Relaxed structures: Im-3m Fe(111) on P21/c BaO2H2(001)

4 cells of Fe(111) on 1 of BaO2H2(001), with [1-21] along [100]; the film is strained by −3.5% and −4.2% in the plane and +4.3% along its normal. The learned potential PET-MAD placed the film on the substrate, for up to three pairs of terminations. DFT then relaxed up to 6 Å on each side of the interface, with the rest of the substrate held and the rest of the film rigid, and the same atoms of each slab alone.

The slab of P21/c BaO2H2(001) alone (16 Ba, 32 H and 32 O atoms), relaxed in r2SCAN+rVV10:
80
Lattice="6.6983 0 0 0 7.7902 0 0 0 30.72" pbc="T T F"
Ba 0.296 3.865 6.535
H 3.626 4.012 6.705
O 2.831 3.449 6.802
H 2.412 5.718 6.798
O 5.083 5.296 6.993
O 5.992 1.445 7.094
Ba 3.433 0.975 7.166
O 1.814 6.317 7.265
H 0.137 1.226 7.522
H 4.5 5.841 7.543
H 3.015 6.612 8.443
H 5.286 2.004 8.866
O 1.494 1.167 9.015
O 3.842 6.791 8.961
Ba 6.557 6.752 9.034
H 1.089 2.044 9.114
H 6.119 3.701 9.176
O 0.354 3.96 9.201
O 4.639 2.253 9.549
Ba 2.958 4.277 9.702
Ba 3.236 0.403 11.083
O 1.503 6.209 11.24
O 5.846 0.046 11.596
H 5.089 6.041 11.59
H 0.059 7.479 11.619
Ba 6.333 2.765 11.732
O 4.71 5.148 11.717
O 2.302 2.829 11.939
H 0.907 5.743 11.852
H 3.117 2.742 12.493
H 6.002 5.048 12.917
O 0.118 4.962 13.472
H 1.514 2.047 13.558
O 4.409 2.642 13.693
Ba 2.786 5.025 13.679
H 2.362 0.311 13.792
H 4.03 1.75 13.821
O 3.273 7.744 13.815
O 0.907 1.574 14.159
Ba 5.877 7.395 14.381
Ba 6.188 3.5 15.652
O 4.459 5.469 15.874
O 2.094 3.849 16.218
H 3.004 4.206 16.242
H 1.336 5.645 16.212
O 0.957 6.537 16.34
Ba 2.58 1.13 16.355
H 3.852 5.943 16.475
O 5.248 1.067 16.562
H 6.063 1.153 17.116
H 2.249 6.637 17.54
O 3.064 6.724 18.094
H 4.46 1.848 18.181
O 0.657 1.253 18.316
Ba 5.732 6.66 18.301
H 0.278 2.146 18.443
H 5.308 3.584 18.414
O 6.219 3.941 18.437
O 3.858 2.319 18.785
Ba 2.126 4.277 18.968
Ba 2.473 0.418 20.316
O 0.702 6.225 20.572
H 6.052 7.668 20.732
O 5.137 0.195 20.843
O 3.948 5.207 20.759
H 4.409 6.055 20.843
O 1.563 2.876 21.114
Ba 5.509 3.002 21.052
H 0.097 5.777 21.182
H 1.3 2.386 21.931
Ba 2.248 4.872 22.781
O 6.357 5.069 23.147
O 2.842 7.456 23.13
O 0.388 1.575 23.204
Ba 5.396 7.464 23.349
H 2.185 0.338 23.372
O 4.217 3.237 23.419
H 5.661 4.455 23.458
H 0.166 2.329 23.765
H 4.085 2.663 24.177

The strained slab of Im-3m Fe(111) alone (56 Fe atoms), relaxed in r2SCAN+rVV10:
56
Lattice="6.6983 0 0 0 7.7902 0 0 0 25.6" pbc="T T F"
Fe 6.668 1.046 7.343
Fe 3.318 2.993 7.343
Fe 6.668 4.941 7.343
Fe 3.318 6.888 7.343
Fe 4.421 1.046 8.195
Fe 1.071 2.993 8.195
Fe 4.421 4.941 8.195
Fe 1.071 6.888 8.195
Fe 2.18 1.046 8.895
Fe 5.529 2.993 8.895
Fe 2.18 4.941 8.895
Fe 5.529 6.888 8.895
Fe 6.643 1.046 9.851
Fe 3.294 2.993 9.851
Fe 6.643 4.941 9.851
Fe 3.294 6.888 9.851
Fe 4.405 1.046 10.691
Fe 1.056 2.993 10.691
Fe 4.405 4.941 10.691
Fe 1.056 6.888 10.691
Fe 2.17 1.046 11.535
Fe 5.519 2.993 11.535
Fe 2.17 4.941 11.535
Fe 5.519 6.888 11.535
Fe 6.633 1.046 12.408
Fe 3.284 2.993 12.408
Fe 6.633 4.941 12.408
Fe 3.284 6.888 12.408
Fe 4.397 1.046 13.23
Fe 1.048 2.993 13.23
Fe 4.397 4.941 13.23
Fe 1.048 6.888 13.23
Fe 2.164 1.046 14.089
Fe 5.513 2.993 14.089
Fe 2.164 4.941 14.089
Fe 5.513 6.888 14.089
Fe 6.63 1.046 14.948
Fe 3.281 2.993 14.948
Fe 6.63 4.941 14.948
Fe 3.281 6.888 14.948
Fe 4.397 1.046 15.807
Fe 1.048 2.993 15.807
Fe 4.397 4.941 15.807
Fe 1.048 6.888 15.807
Fe 2.164 1.046 16.667
Fe 5.513 2.993 16.667
Fe 2.164 4.941 16.667
Fe 5.513 6.888 16.667
Fe 6.63 1.046 17.526
Fe 3.281 2.993 17.526
Fe 6.63 4.941 17.526
Fe 3.281 6.888 17.526
Fe 4.397 1.046 18.385
Fe 1.048 2.993 18.385
Fe 4.397 4.941 18.385
Fe 1.048 6.888 18.385
